Relaxed crystal structures

K2Zr3OF12 (R-3m), relaxed in r2SCAN:
{"group": "R-3m", "cell": {"a": 7.697, "c": 28.719}, "sites": [["K", "3a", 0, 0, 0], ["K", "3b", 0, 0, 0.5], ["K", "6c", 0, 0, 0.1372], ["Zr", "18h", 0.1513, 0.8487, 0.2707], ["O", "6c", 0, 0, 0.2861], ["F", "18f", 0.349, 0, 0], ["F", "18h", 0.1118, 0.8882, 0.5914], ["F", "18h", 0.1443, 0.8557, 0.2017], ["F", "18h", 0.1621, 0.8379, 0.9228]]}

Li2ZrF6 (P42/mnm), relaxed in r2SCAN:
{"group": "P4_2/mnm", "cell": {"a": 4.747, "c": 9.196}, "sites": [["Zr", "2a", 0, 0, 0], ["Li", "4e", 0, 0, 0.3395], ["F", "4f", 0.3012, 0.3012, 0], ["F", "8j", 0.2996, 0.2996, 0.3368]]}

KLiZrF6 (F-43m), relaxed in r2SCAN:
{"group": "F-43m", "cell": {"a": 8.12}, "sites": [["Zr", "4a", 0, 0, 0], ["Li", "4b", 0.5, 0.5, 0.5], ["K", "4c", 0.25, 0.25, 0.25], ["F", "24f", 0.2479, 0, 0]]}

Na2ZrF6 (P-31m), relaxed in r2SCAN:
{"group": "P-31m", "cell": {"a": 5.46, "c": 4.813}, "sites": [["Zr", "1a", 0, 0, 0], ["Na", "2d", "1/3", "2/3", 0.5], ["F", "6k", 0.3028, 0, 0.2418]]}

Li2ZrF6 (C2/c), relaxed in r2SCAN:
{"group": "C2/c", "cell": {"a": 11.368, "b": 5.012, "c": 7.284, "beta": 111.95}, "sites": [["Li", "8f", 0.1723, 0.0109, 0.134], ["Zr", "4e", 0, 0.5294, 0.25], ["F", "8f", 0.0551, 0.2905, 0.5093], ["F", "8f", 0.1263, 0.1753, 0.8742], ["F", "8f", 0.1671, 0.3406, 0.2682]]}

NaLiZrF6 (P-31m), relaxed in r2SCAN:
{"group": "P-31m", "cell": {"a": 5.165, "c": 9.592}, "sites": [["Li", "2c", "1/3", "2/3", 0], ["Na", "2d", "1/3", "2/3", 0.5], ["Zr", "2e", 0, 0, 0.2329], ["F", "6k", 0.6737, 0, 0.1142], ["F", "6k", 0.3098, 0, 0.3603]]}
